Relaxed point defects in WTe2 (P63/mmc)

Each is one defect in a periodic cell, named by the atoms that it adds and removes. Nearby atoms may have rearranged, and its site needn't be the most stable one. Unless it was free, the lattice is the bulk crystal's, which may come from another functional.

One Te vacancy (Te35W18, charge -2), relaxed in r2SCAN+rVV10:
53
Lattice="10.6167 0 0 5.3084 9.1943 0 0 0 14.2122" pbc="T T T"
Te 1.786 1.017 1.757
Te 5.311 1.017 1.778
Te 8.843 1.019 1.762
Te 3.548 4.089 1.758
Te 7.087 4.085 1.76
Te 10.625 4.095 1.772
Te 5.313 7.148 1.774
Te 8.849 7.146 1.754
Te 12.391 7.149 1.763
W 10.62 2.027 3.545
W 7.089 2.045 3.566
W 3.53 2.052 3.563
W 5.313 5.085 3.566
W 8.84 5.11 3.564
W 12.403 5.108 3.563
W 10.613 8.146 3.565
W 7.09 8.171 3.561
W 14.146 8.178 3.565
Te 10.628 4.077 5.347
Te 1.77 1.026 5.356
Te 5.311 1.018 5.351
Te 8.863 1.028 5.363
Te 3.546 4.088 5.37
Te 7.09 4.082 5.37
Te 8.846 7.147 5.371
Te 12.395 7.149 5.367
Te 5.315 7.152 5.351
Te 3.473 2.081 8.83
Te 12.38 5.027 8.825
Te 10.592 8.161 8.806
Te 7.161 2.014 8.86
Te 8.946 4.958 8.912
Te 5.331 5.128 8.858
Te 6.999 8.342 8.911
Te 14.168 8.269 8.871
W 5.306 1.008 10.615
W 7.059 4.028 10.646
W 3.559 4.101 10.641
W 5.256 7.175 10.645
W 8.854 7.16 10.6
W 12.364 7.153 10.616
W 1.603 1.333 10.663
W 10.802 3.78 10.656
W 8.903 1.075 10.762
Te 8.925 5.051 12.335
Te 7.072 8.265 12.341
Te 3.517 2.033 12.409
Te 5.328 5.124 12.435
Te 12.362 5.091 12.41
Te 10.584 8.154 12.396
Te 14.104 8.166 12.443
Te 7.039 2.009 12.455
Te 10.55 2.004 12.668

One W vacancy (Te36W17, charge -4, atomic moments summing to 1.6 μB), relaxed in r2SCAN+rVV10:
53
Lattice="10.6167 0 0 5.3084 9.1943 0 0 0 14.2122" pbc="T T T"
Te 12.365 7.189 1.6
Te 5.356 0.985 1.657
Te 7.057 4.114 1.737
Te 8.927 7.148 1.7
Te 1.781 0.982 1.8
Te 10.584 4.09 1.825
Te 5.323 7.189 1.816
Te 8.913 1.057 1.929
Te 3.449 4.042 1.867
W 3.676 1.87 3.549
W 6.935 2.082 3.546
W 5.318 5.102 3.548
W 13.979 8.041 3.549
W 7.256 8.102 3.546
W 10.711 8.175 3.549
W 8.774 5.186 3.55
W 12.294 5.353 3.551
Te 8.926 1.067 5.155
Te 3.451 4.043 5.233
Te 1.775 0.988 5.284
Te 10.582 4.101 5.29
Te 5.324 7.189 5.283
Te 5.358 0.985 5.439
Te 7.057 4.112 5.358
Te 8.923 7.153 5.397
Te 12.368 7.194 5.499
Te 3.531 2.045 8.821
Te 7.084 2.041 8.835
Te 8.844 5.107 8.819
Te 12.382 5.099 8.819
Te 7.078 8.17 8.818
Te 14.158 8.182 8.83
Te 10.624 2.049 8.901
Te 5.304 5.109 8.897
Te 10.611 8.175 8.921
W 1.835 0.986 10.654
W 8.808 1.002 10.656
W 5.303 1.1 10.66
W 3.491 4.059 10.655
W 7.129 4.063 10.656
W 10.615 4.164 10.658
W 8.784 7.115 10.656
W 12.447 7.111 10.653
W 5.316 7.213 10.656
Te 10.624 2.047 12.41
Te 5.303 5.108 12.416
Te 10.613 8.169 12.392
Te 3.529 2.044 12.494
Te 7.088 2.04 12.482
Te 8.841 5.107 12.494
Te 12.385 5.1 12.489
Te 7.08 8.173 12.495
Te 14.157 8.18 12.477

One W vacancy (Te36W17, charge -3, atomic moments summing to 2.4 μB), loosely relaxed in r2SCAN+rVV10:
53
Lattice="10.6167 0 0 5.3084 9.1943 0 0 0 14.2122" pbc="T T T"
Te 5.354 0.991 1.642
Te 12.368 7.195 1.642
Te 1.828 0.95 1.729
Te 8.928 7.138 1.708
Te 7.091 4.101 1.766
Te 5.315 7.168 1.785
Te 8.904 1.053 1.921
Te 3.463 4.055 1.859
Te 10.601 4.06 1.875
W 3.682 1.876 3.536
W 7.216 8.094 3.521
W 10.68 8.199 3.549
W 6.924 2.052 3.556
W 5.332 5.108 3.55
W 8.798 5.209 3.584
W 12.299 5.316 3.555
W 14.033 8.057 3.55
Te 1.727 1.034 5.2
Te 8.887 1.056 5.187
Te 3.464 4.043 5.236
Te 5.327 7.183 5.3
Te 5.335 0.99 5.449
Te 7.069 4.099 5.357
Te 10.575 4.148 5.362
Te 8.894 7.197 5.396
Te 12.367 7.193 5.466
Te 3.531 2.043 8.836
Te 7.082 2.042 8.846
Te 8.847 5.107 8.832
Te 12.384 5.1 8.834
Te 7.076 8.176 8.835
Te 14.158 8.179 8.84
Te 10.621 2.043 8.879
Te 5.303 5.108 8.881
Te 10.612 8.175 8.899
W 1.807 1.003 10.658
W 8.829 1.011 10.655
W 5.304 1.072 10.658
W 3.513 4.069 10.656
W 7.109 4.077 10.654
W 10.619 4.128 10.653
W 8.808 7.13 10.654
W 12.426 7.127 10.652
W 5.315 7.189 10.654
Te 10.619 2.044 12.433
Te 5.304 5.107 12.431
Te 10.615 8.168 12.411
Te 3.531 2.043 12.48
Te 7.086 2.042 12.466
Te 8.848 5.103 12.472
Te 12.384 5.1 12.473
Te 7.079 8.17 12.479
Te 14.156 8.176 12.464

One interstitial Te atom (Te37W18, charge -2), relaxed in r2SCAN+rVV10:
55
Lattice="10.6167 0 0 5.3084 9.1943 0 0 0 14.2122" pbc="T T T"
Te 5.313 1.072 1.94
Te 7.057 4.086 1.939
Te 10.617 4.069 1.888
Te 8.827 7.172 1.894
Te 12.393 7.168 1.894
Te 1.866 1.088 2.006
Te 8.755 1.088 2.015
Te 3.572 4.088 1.95
Te 5.309 7.045 2.008
W 10.621 2.062 3.734
W 8.845 5.103 3.691
W 12.372 5.102 3.688
W 7.076 8.175 3.728
W 10.603 8.192 3.685
W 14.134 8.161 3.728
W 3.595 2.084 3.808
W 7.012 2.102 3.812
W 5.323 5.034 3.82
Te 1.775 1.031 5.519
Te 8.843 1.031 5.51
Te 10.617 4.107 5.491
Te 12.356 7.148 5.474
Te 5.307 7.156 5.515
Te 8.856 7.155 5.474
Te 5.309 1.001 5.562
Te 3.504 4.115 5.559
Te 7.121 4.115 5.573
Te 8.802 5.079 8.631
Te 12.421 5.079 8.647
Te 10.615 8.194 8.644
Te 3.568 2.047 8.731
Te 7.069 2.04 8.729
Te 10.617 2.038 8.691
Te 5.308 5.087 8.715
Te 7.081 8.163 8.697
Te 14.15 8.164 8.685
W 10.601 4.162 10.385
W 8.912 7.091 10.394
W 12.331 7.11 10.398
W 1.792 1.032 10.478
W 5.321 1.005 10.52
W 8.847 1.018 10.477
W 3.552 4.091 10.518
W 7.081 4.09 10.514
W 5.303 7.133 10.471
Te 10.616 2.149 12.196
Te 7.17 8.105 12.192
Te 14.06 8.106 12.2
Te 3.532 2.026 12.314
Te 7.098 2.023 12.313
Te 5.308 5.123 12.317
Te 8.867 5.109 12.267
Te 12.353 5.107 12.255
Te 10.611 8.123 12.266
Te 0 0.001 14.21

One interstitial Te atom (Te37W18, charge -1, atomic moments summing to 0.8 μB), relaxed in r2SCAN+rVV10:
55
Lattice="10.6167 0 0 5.3084 9.1943 0 0 0 14.2122" pbc="T T T"
Te 3.577 4.144 1.948
Te 7.064 4.143 1.936
Te 10.621 4.134 1.918
Te 8.842 7.226 1.909
Te 12.397 7.221 1.91
Te 5.322 1.12 1.963
Te 1.886 1.171 2.035
Te 8.752 1.171 2.033
Te 5.314 7.159 2.032
W 8.834 5.164 3.705
W 12.395 5.157 3.703
W 10.611 8.233 3.705
W 14.121 8.248 3.736
W 7.108 8.256 3.737
W 10.626 2.112 3.75
W 3.608 2.152 3.819
W 7.02 2.168 3.82
W 5.329 5.104 3.794
Te 1.791 1.097 5.533
Te 8.842 1.098 5.525
Te 10.621 4.162 5.49
Te 5.314 7.225 5.495
Te 8.861 7.204 5.49
Te 12.37 7.196 5.489
Te 5.319 1.048 5.565
Te 3.531 4.182 5.566
Te 7.106 4.181 5.577
Te 8.818 5.013 8.628
Te 12.394 5.012 8.639
Te 10.605 8.146 8.641
Te 3.555 1.998 8.717
Te 7.064 1.989 8.715
Te 10.611 1.969 8.711
Te 5.304 5.033 8.716
Te 7.082 8.097 8.68
Te 14.133 8.099 8.671
W 10.595 4.091 10.411
W 8.903 7.026 10.386
W 12.318 7.043 10.387
W 1.805 0.946 10.469
W 8.816 0.938 10.469
W 5.313 0.962 10.5
W 3.529 4.037 10.502
W 7.091 4.029 10.501
W 5.299 7.083 10.455
Te 10.612 2.035 12.172
Te 7.173 8.024 12.173
Te 14.04 8.023 12.172
Te 10.602 8.074 12.242
Te 3.528 1.973 12.296
Te 7.083 1.967 12.297
Te 5.303 5.061 12.287
Te 8.859 5.05 12.271
Te 12.348 5.051 12.257
Te 0 0.001 14.21

One interstitial W atom (Te36W19, charge +4), relaxed in r2SCAN+rVV10:
55
Lattice="10.6167 0 0 5.3084 9.1943 0 0 0 14.2122" pbc="T T T"
W 15.92 9.192 0
Te 3.525 4.085 1.747
Te 7.088 4.09 1.734
Te 1.714 1.002 1.842
Te 5.298 1.011 1.752
Te 8.906 1.058 1.825
Te 10.626 4.109 1.765
Te 5.355 7.18 1.826
Te 8.869 7.15 1.77
Te 12.388 7.152 1.767
W 7.046 2.049 3.542
W 5.3 5.067 3.537
W 3.547 2.051 3.552
W 10.616 2.128 3.629
W 8.84 5.098 3.566
W 12.396 5.106 3.573
W 7.139 8.138 3.62
W 10.627 8.181 3.574
W 14.119 8.155 3.578
Te 1.787 1.036 5.38
Te 5.311 1.041 5.363
Te 8.829 1.038 5.361
Te 3.554 4.082 5.362
Te 7.07 4.079 5.352
Te 10.625 4.14 5.413
Te 5.311 7.124 5.354
Te 8.888 7.137 5.403
Te 12.395 7.157 5.388
Te 3.531 2.037 8.819
Te 7.037 2.057 8.801
Te 10.614 2.07 8.85
Te 5.3 5.055 8.792
Te 12.37 5.113 8.844
Te 7.094 8.156 8.843
Te 10.613 8.152 8.843
Te 14.136 8.159 8.827
Te 8.856 5.116 8.855
W 1.803 1.038 10.625
W 5.3 1.014 10.631
W 8.785 1.059 10.586
W 3.53 4.09 10.633
W 7.085 4.096 10.64
W 5.31 7.065 10.576
W 10.624 4.124 10.668
W 8.876 7.147 10.664
W 12.377 7.144 10.653
Te 3.537 2.042 12.438
Te 7.057 2.045 12.438
Te 10.572 2.011 12.382
Te 5.301 5.086 12.441
Te 7.016 8.14 12.383
Te 14.212 8.193 12.361
Te 8.836 5.105 12.471
Te 12.4 5.109 12.458
Te 10.626 8.184 12.453

One interstitial W atom (Te36W19, charge +2), relaxed in r2SCAN+rVV10:
55
Lattice="10.6167 0 0 5.3084 9.1943 0 0 0 14.2122" pbc="T T T"
Te 12.31 7.105 1.548
Te 10.616 4.215 1.586
Te 8.952 7.089 1.577
Te 1.811 1.051 1.749
Te 8.805 1.066 1.745
Te 7.106 4.109 1.689
Te 5.323 7.093 1.74
Te 5.322 0.998 1.769
Te 3.527 4.111 1.758
W 3.572 2.069 3.535
W 7.05 2.123 3.534
W 10.617 2.472 3.536
W 5.354 5.048 3.536
W 8.866 5.124 3.536
W 12.317 5.184 3.536
W 13.773 7.939 3.534
W 7.454 7.951 3.533
W 10.645 8.052 3.533
W 15.916 9.181 3.533
Te 1.811 1.049 5.318
Te 5.323 0.996 5.298
Te 8.805 1.064 5.321
Te 3.528 4.11 5.315
Te 5.321 7.095 5.329
Te 7.107 4.108 5.383
Te 10.616 4.215 5.486
Te 8.95 7.089 5.494
Te 12.311 7.106 5.521
Te 3.532 2.043 8.848
Te 7.068 2.041 8.853
Te 10.609 2.04 8.857
Te 5.3 5.105 8.853
Te 8.835 5.104 8.868
Te 12.382 5.104 8.866
Te 7.069 8.175 8.856
Te 10.609 8.178 8.868
Te 14.151 8.175 8.858
W 1.771 1.028 10.648
W 5.302 1.036 10.648
W 8.842 1.029 10.649
W 3.542 4.082 10.647
W 7.068 4.085 10.648
W 10.614 4.085 10.649
W 5.308 7.153 10.646
W 8.84 7.158 10.648
W 12.389 7.157 10.648
Te 3.532 2.043 12.446
Te 7.068 2.042 12.443
Te 10.61 2.039 12.44
Te 5.3 5.106 12.44
Te 8.835 5.104 12.429
Te 12.384 5.103 12.429
Te 7.069 8.174 12.438
Te 10.609 8.177 12.43
Te 14.153 8.173 12.437

One interstitial W atom (Te36W19, charge +3, atomic moments summing to 0.9 μB), relaxed in r2SCAN+rVV10:
55
Lattice="10.6167 0 0 5.3084 9.1943 0 0 0 14.2122" pbc="T T T"
Te 5.31 1.021 1.767
Te 8.877 1.02 1.838
Te 3.537 4.09 1.765
Te 7.089 4.092 1.753
Te 10.621 4.097 1.783
Te 5.309 7.176 1.839
Te 8.856 7.153 1.784
Te 12.387 7.153 1.783
Te 1.74 1.015 1.851
W 3.555 2.054 3.563
W 7.059 2.057 3.56
W 10.607 2.087 3.624
W 5.311 5.079 3.559
W 8.841 5.102 3.572
W 12.39 5.104 3.577
W 7.102 8.146 3.617
W 10.618 8.177 3.577
W 14.121 8.154 3.617
Te 1.79 1.035 5.381
Te 5.313 1.038 5.367
Te 8.828 1.037 5.386
Te 3.553 4.084 5.367
Te 7.075 4.083 5.365
Te 10.62 4.121 5.396
Te 5.309 7.127 5.383
Te 8.872 7.142 5.391
Te 12.371 7.144 5.396
Te 3.554 2.05 8.811
Te 7.052 2.052 8.814
Te 10.616 2.067 8.822
Te 5.304 5.074 8.809
Te 8.851 5.111 8.841
Te 12.372 5.11 8.838
Te 7.097 8.158 8.819
Te 10.611 8.155 8.839
Te 14.134 8.159 8.825
W 1.803 1.039 10.589
W 5.307 1.015 10.629
W 8.823 1.049 10.588
W 3.534 4.091 10.629
W 7.082 4.092 10.632
W 10.615 4.114 10.647
W 5.319 7.107 10.582
W 8.865 7.139 10.646
W 12.368 7.139 10.643
Te 3.538 2.041 12.421
Te 7.068 2.041 12.422
Te 10.616 2.019 12.368
Te 5.304 5.097 12.423
Te 12.387 5.104 12.442
Te 7.048 8.175 12.368
Te 10.615 8.173 12.44
Te 14.185 8.179 12.352
Te 8.835 5.102 12.451
W 10.615 0 14.209

One interstitial W atom (Te36W19, charge +1, atomic moments summing to 0.9 μB), relaxed in r2SCAN+rVV10:
55
Lattice="10.6167 0 0 5.3084 9.1943 0 0 0 14.2122" pbc="T T T"
Te 12.303 7.102 1.548
Te 10.625 4.21 1.589
Te 8.959 7.098 1.58
Te 7.121 4.116 1.713
Te 1.808 1.049 1.763
Te 5.318 1.001 1.763
Te 8.802 1.065 1.756
Te 3.524 4.109 1.755
Te 5.32 7.088 1.752
W 3.573 2.071 3.536
W 7.044 2.114 3.535
W 10.613 2.467 3.539
W 5.344 5.042 3.536
W 8.924 5.156 3.537
W 12.3 5.184 3.537
W 13.762 7.938 3.535
W 7.449 7.951 3.534
W 10.637 8.048 3.535
W 15.905 9.175 3.536
Te 1.81 1.047 5.309
Te 5.319 1 5.307
Te 8.8 1.064 5.315
Te 3.525 4.107 5.319
Te 5.319 7.089 5.319
Te 7.12 4.114 5.358
Te 10.625 4.213 5.487
Te 8.956 7.1 5.492
Te 12.302 7.103 5.521
Te 3.531 2.042 8.846
Te 7.069 2.042 8.851
Te 10.609 2.04 8.854
Te 5.3 5.105 8.85
Te 8.835 5.105 8.865
Te 12.384 5.104 8.864
Te 7.069 8.173 8.854
Te 10.609 8.179 8.866
Te 14.151 8.175 8.856
W 1.77 1.028 10.646
W 5.303 1.036 10.646
W 8.842 1.029 10.647
W 3.543 4.082 10.646
W 7.068 4.085 10.646
W 10.614 4.086 10.646
W 5.307 7.152 10.645
W 8.841 7.157 10.648
W 12.388 7.157 10.647
Te 3.531 2.042 12.446
Te 7.068 2.042 12.443
Te 10.61 2.04 12.439
Te 5.3 5.105 12.441
Te 8.836 5.103 12.429
Te 12.385 5.103 12.428
Te 7.069 8.173 12.439
Te 10.61 8.178 12.43
Te 14.152 8.173 12.437

Te in place of one W atom (Te37W17, charge +2), relaxed in r2SCAN+rVV10:
54
Lattice="10.6167 0 0 5.3084 9.1943 0 0 0 14.2122" pbc="T T T"
Te 2.043 0.94 1.637
Te 5.341 1.004 1.566
Te 8.603 0.96 1.673
Te 8.888 7.197 1.721
Te 12.374 7.214 1.67
Te 3.464 4.051 1.806
Te 7.101 4.08 1.778
Te 10.591 4.233 1.775
Te 5.306 7.123 1.778
Te 10.656 1.42 3.545
W 12.352 5.287 3.534
W 3.793 1.91 3.555
W 6.836 1.99 3.556
W 5.302 5.031 3.556
W 8.799 5.252 3.578
W 14.079 8.107 3.558
W 7.122 8.165 3.552
W 10.661 8.269 3.554
Te 3.455 4.052 5.289
Te 7.089 4.083 5.348
Te 10.572 4.22 5.329
Te 5.306 7.127 5.333
Te 8.616 0.966 5.438
Te 8.878 7.221 5.39
Te 12.368 7.187 5.43
Te 2.029 0.956 5.461
Te 5.346 1.001 5.547
Te 3.539 2.038 8.875
Te 7.085 2.037 8.877
Te 10.618 2.044 8.867
Te 5.306 5.099 8.864
Te 8.85 5.103 8.857
Te 12.384 5.099 8.861
Te 7.075 8.167 8.871
Te 10.619 8.161 8.883
Te 14.162 8.166 8.865
W 1.773 1.02 10.661
W 5.314 1.028 10.658
W 8.86 1.015 10.658
W 3.54 4.09 10.66
W 7.085 4.095 10.657
W 10.62 4.098 10.66
W 5.312 7.148 10.657
W 8.846 7.141 10.658
W 12.403 7.142 10.659
Te 3.538 2.041 12.445
Te 7.086 2.041 12.44
Te 7.074 8.166 12.448
Te 10.618 8.163 12.436
Te 10.616 2.046 12.451
Te 5.306 5.102 12.452
Te 8.846 5.106 12.455
Te 12.384 5.105 12.458
Te 14.162 8.165 12.451

Te in place of one W atom (Te37W17, charge -2), relaxed in r2SCAN+rVV10:
54
Lattice="10.6167 0 0 5.3084 9.1943 0 0 0 14.2122" pbc="T T T"
Te 2.084 0.817 1.32
Te 12.351 7.178 1.573
Te 5.333 0.998 1.719
Te 6.994 4.14 1.723
Te 8.723 0.988 1.815
Te 10.586 4.166 1.765
Te 8.888 7.12 1.836
Te 5.289 7.261 1.847
Te 3.411 4.03 1.893
Te 11.24 1.689 3.553
W 3.5 1.781 3.553
W 6.928 2.137 3.55
W 8.762 5.043 3.553
W 5.282 5.139 3.552
W 12.272 5.374 3.552
W 13.908 8.045 3.557
W 10.757 8.169 3.554
W 7.181 8.358 3.554
Te 3.411 4.029 5.211
Te 8.722 0.987 5.294
Te 10.583 4.161 5.342
Te 8.889 7.119 5.272
Te 5.29 7.259 5.265
Te 5.336 0.999 5.387
Te 6.993 4.138 5.379
Te 12.351 7.172 5.537
Te 2.087 0.818 5.785
Te 7.08 2.039 8.86
Te 10.614 2.035 8.869
Te 3.547 2.052 8.881
Te 5.297 5.105 8.853
Te 8.844 5.094 8.853
Te 12.371 5.101 8.855
Te 7.069 8.142 8.878
Te 10.605 8.167 8.869
Te 14.146 8.172 8.855
W 1.779 1.012 10.659
W 5.321 1.023 10.661
W 8.844 1.017 10.66
W 3.532 4.106 10.657
W 7.077 4.089 10.658
W 10.611 4.091 10.662
W 5.29 7.142 10.659
W 8.848 7.127 10.661
W 12.386 7.144 10.656
Te 3.546 2.053 12.439
Te 7.068 8.144 12.44
Te 7.081 2.04 12.461
Te 10.614 2.034 12.452
Te 5.297 5.104 12.463
Te 8.84 5.093 12.466
Te 12.377 5.103 12.462
Te 10.608 8.163 12.45
Te 14.145 8.17 12.461

Te in place of one W atom (Te37W17, charge +3, atomic moments summing to 0.7 μB), relaxed in r2SCAN+rVV10:
54
Lattice="10.6167 0 0 5.3084 9.1943 0 0 0 14.2122" pbc="T T T"
Te 2.06 0.946 1.632
Te 5.346 1.009 1.565
Te 8.59 0.987 1.663
Te 8.893 7.215 1.707
Te 12.372 7.213 1.667
Te 3.462 4.056 1.812
Te 7.078 4.098 1.762
Te 10.573 4.227 1.84
Te 5.306 7.133 1.775
Te 10.666 1.317 3.541
W 3.8 1.92 3.559
W 6.83 2.01 3.559
W 5.299 5.039 3.557
W 8.762 5.276 3.558
W 12.368 5.306 3.558
W 14.071 8.122 3.553
W 7.142 8.152 3.554
W 10.664 8.263 3.56
Te 3.463 4.059 5.303
Te 10.575 4.231 5.288
Te 5.306 7.135 5.331
Te 8.604 0.997 5.436
Te 7.077 4.099 5.351
Te 8.892 7.216 5.412
Te 12.376 7.215 5.45
Te 2.048 0.948 5.472
Te 5.347 1.009 5.552
Te 3.537 2.034 8.875
Te 7.085 2.033 8.878
Te 10.618 2.04 8.861
Te 5.307 5.094 8.859
Te 8.85 5.096 8.855
Te 12.378 5.091 8.861
Te 7.074 8.16 8.869
Te 10.62 8.159 8.883
Te 14.163 8.162 8.866
W 1.768 1.013 10.657
W 5.313 1.025 10.657
W 8.868 1.013 10.657
W 3.545 4.089 10.656
W 7.085 4.09 10.654
W 10.613 4.09 10.658
W 5.313 7.141 10.654
W 8.852 7.132 10.655
W 12.4 7.133 10.656
Te 3.534 2.037 12.44
Te 7.086 2.037 12.436
Te 7.076 8.158 12.443
Te 10.619 8.159 12.433
Te 14.162 8.158 12.448
Te 10.618 2.04 12.452
Te 5.307 5.097 12.451
Te 8.847 5.098 12.459
Te 12.381 5.094 12.453

Te in place of one W atom (Te37W17, charge +1, atomic moments summing to 2.3 μB), relaxed in r2SCAN+rVV10:
54
Lattice="10.6167 0 0 5.3084 9.1943 0 0 0 14.2122" pbc="T T T"
Te 2.056 0.961 1.606
Te 5.34 0.999 1.607
Te 8.589 0.99 1.648
Te 8.886 7.186 1.73
Te 12.366 7.2 1.673
Te 3.491 4.076 1.809
Te 7.057 4.116 1.761
Te 10.587 4.188 1.836
Te 5.307 7.165 1.765
Te 10.676 1.293 3.552
W 3.75 1.944 3.554
W 6.87 2.044 3.554
W 5.295 5.107 3.554
W 8.788 5.223 3.555
W 12.364 5.279 3.555
W 14.067 8.121 3.555
W 7.142 8.177 3.553
W 10.661 8.238 3.555
Te 3.492 4.076 5.299
Te 7.058 4.115 5.345
Te 10.587 4.184 5.272
Te 5.308 7.164 5.342
Te 8.886 7.186 5.379
Te 12.367 7.199 5.437
Te 2.055 0.96 5.499
Te 5.342 0.998 5.502
Te 8.592 0.992 5.459
Te 3.54 2.038 8.878
Te 7.082 2.04 8.877
Te 10.618 2.034 8.861
Te 5.305 5.099 8.856
Te 8.852 5.096 8.863
Te 12.379 5.095 8.861
Te 7.077 8.158 8.87
Te 10.617 8.161 8.875
Te 14.159 8.163 8.87
W 1.77 1.015 10.658
W 5.317 1.017 10.66
W 8.862 1.018 10.66
W 3.542 4.094 10.659
W 7.079 4.094 10.657
W 10.621 4.079 10.659
W 5.313 7.136 10.658
W 8.853 7.138 10.659
W 12.393 7.138 10.658
Te 3.539 2.038 12.441
Te 7.082 2.041 12.442
Te 7.077 8.158 12.446
Te 10.618 8.159 12.443
Te 14.16 8.16 12.447
Te 10.619 2.034 12.457
Te 5.305 5.098 12.459
Te 8.849 5.095 12.455
Te 12.381 5.096 12.456

Te in place of one W atom (Te37W17, charge -1, atomic moments summing to 0.8 μB), relaxed in r2SCAN+rVV10:
54
Lattice="10.6167 0 0 5.3084 9.1943 0 0 0 14.2122" pbc="T T T"
Te 2.074 0.821 1.352
Te 12.357 7.195 1.598
Te 5.314 0.995 1.699
Te 7.023 4.107 1.74
Te 10.593 4.197 1.748
Te 8.716 0.99 1.8
Te 8.874 7.143 1.828
Te 5.283 7.22 1.823
Te 3.425 4.047 1.863
Te 11.21 1.714 3.553
W 3.513 1.824 3.552
W 6.909 2.078 3.552
W 5.294 5.11 3.553
W 8.797 5.075 3.553
W 12.308 5.356 3.552
W 13.959 8.05 3.557
W 10.736 8.188 3.553
W 7.132 8.331 3.554
Te 3.425 4.046 5.241
Te 8.716 0.988 5.311
Te 8.874 7.142 5.279
Te 5.284 7.218 5.288
Te 5.316 0.995 5.408
Te 7.024 4.106 5.364
Te 10.591 4.193 5.357
Te 12.355 7.19 5.511
Te 2.077 0.823 5.752
Te 3.543 2.047 8.882
Te 7.077 2.036 8.862
Te 10.611 2.036 8.867
Te 5.298 5.102 8.854
Te 8.842 5.095 8.856
Te 12.373 5.101 8.858
Te 7.067 8.145 8.879
Te 10.604 8.164 8.869
Te 14.147 8.17 8.858
W 1.772 1.014 10.659
W 5.318 1.019 10.662
W 8.845 1.016 10.66
W 3.534 4.101 10.658
W 7.075 4.086 10.657
W 10.611 4.089 10.661
W 5.291 7.138 10.659
W 8.848 7.13 10.661
W 12.386 7.146 10.657
Te 3.541 2.048 12.439
Te 7.066 8.147 12.439
Te 7.079 2.037 12.459
Te 10.611 2.035 12.453
Te 5.299 5.1 12.463
Te 8.839 5.094 12.463
Te 12.377 5.103 12.458
Te 10.608 8.161 12.451
Te 14.146 8.168 12.458

W in place of one Te atom (Te35W19, charge +2), relaxed in r2SCAN+rVV10:
54
Lattice="10.6167 0 0 5.3084 9.1943 0 0 0 14.2122" pbc="T T T"
Te 1.785 1.022 1.785
Te 5.313 1.029 1.797
Te 8.842 1.022 1.787
Te 3.539 4.09 1.793
Te 7.082 4.091 1.792
Te 10.622 4.105 1.787
Te 5.311 7.158 1.794
Te 8.85 7.159 1.799
Te 12.393 7.158 1.795
W 3.534 2.043 3.593
W 7.08 2.046 3.593
W 10.619 2.045 3.559
W 5.306 5.106 3.587
W 8.844 5.104 3.589
W 12.384 5.109 3.591
W 7.071 8.179 3.592
W 10.619 8.174 3.593
W 14.156 8.177 3.593
Te 1.751 1.042 5.378
Te 5.313 1.03 5.382
Te 8.876 1.043 5.376
Te 3.541 4.092 5.378
Te 7.081 4.092 5.379
Te 10.621 4.07 5.375
Te 5.312 7.156 5.378
Te 8.849 7.156 5.378
Te 12.393 7.157 5.383
Te 5.299 5.09 8.714
Te 10.615 8.162 8.744
Te 3.502 2.039 8.817
Te 7.124 2.053 8.826
Te 8.849 5.056 8.806
Te 12.375 5.062 8.812
Te 7.038 8.185 8.81
Te 14.199 8.186 8.819
W 10.603 2.006 8.953
W 5.317 0.975 10.579
W 1.598 1.104 10.57
W 9.016 1.098 10.591
W 10.613 3.879 10.558
W 3.607 4.116 10.586
W 7.009 4.134 10.591
W 5.317 7.052 10.593
W 8.883 7.162 10.577
W 12.359 7.17 10.578
Te 12.39 5.083 12.346
Te 3.536 2.045 12.351
Te 7.074 2.057 12.359
Te 8.831 5.089 12.355
Te 7.062 8.138 12.361
Te 14.172 8.138 12.366
Te 10.613 8.159 12.398
Te 5.299 5.089 12.464
Te 10.617 2.033 12.609

W in place of one Te atom (Te35W19, charge -2), relaxed in r2SCAN+rVV10:
54
Lattice="10.6167 0 0 5.3084 9.1943 0 0 0 14.2122" pbc="T T T"
Te 1.75 1.016 1.737
Te 5.296 1.007 1.75
Te 10.604 4.071 1.739
Te 12.374 7.142 1.747
Te 8.832 1.007 1.779
Te 3.516 4.068 1.798
Te 7.052 4.066 1.755
Te 5.281 7.131 1.757
Te 8.831 7.136 1.808
W 3.508 1.983 3.563
W 7.034 2.038 3.564
W 10.63 2.047 3.552
W 8.833 5.034 3.557
W 5.307 5.102 3.565
W 12.328 5.11 3.563
W 14.129 8.123 3.565
W 7.012 8.194 3.555
W 10.635 8.17 3.56
Te 8.841 1.012 5.34
Te 3.514 4.067 5.335
Te 8.824 7.135 5.312
Te 1.734 1.02 5.386
Te 5.293 1.003 5.37
Te 7.056 4.069 5.371
Te 10.602 4.055 5.384
Te 5.289 7.137 5.368
Te 12.367 7.138 5.379
Te 12.311 5.051 8.739
Te 3.444 2.015 8.766
Te 7.134 2.077 8.811
Te 5.293 5.09 8.806
Te 8.809 5.13 8.824
Te 7.077 8.108 8.781
Te 10.591 8.156 8.848
Te 14.231 8.208 8.847
W 11.254 2.41 9.46
W 9.029 1.164 10.503
W 5.292 1.02 10.608
W 3.505 4.105 10.565
W 7.067 4.139 10.627
W 5.412 7.095 10.631
W 12.371 7.109 10.604
W 1.82 0.726 10.733
W 10.474 4.299 10.748
W 8.796 7.145 10.681
Te 7.136 2.018 12.336
Te 14.186 8.239 12.297
Te 3.54 2.035 12.402
Te 10.707 2.099 12.394
Te 5.254 5.061 12.415
Te 10.643 8.181 12.398
Te 12.409 5.141 12.45
Te 8.716 5.148 12.573
Te 7.062 8.034 12.606
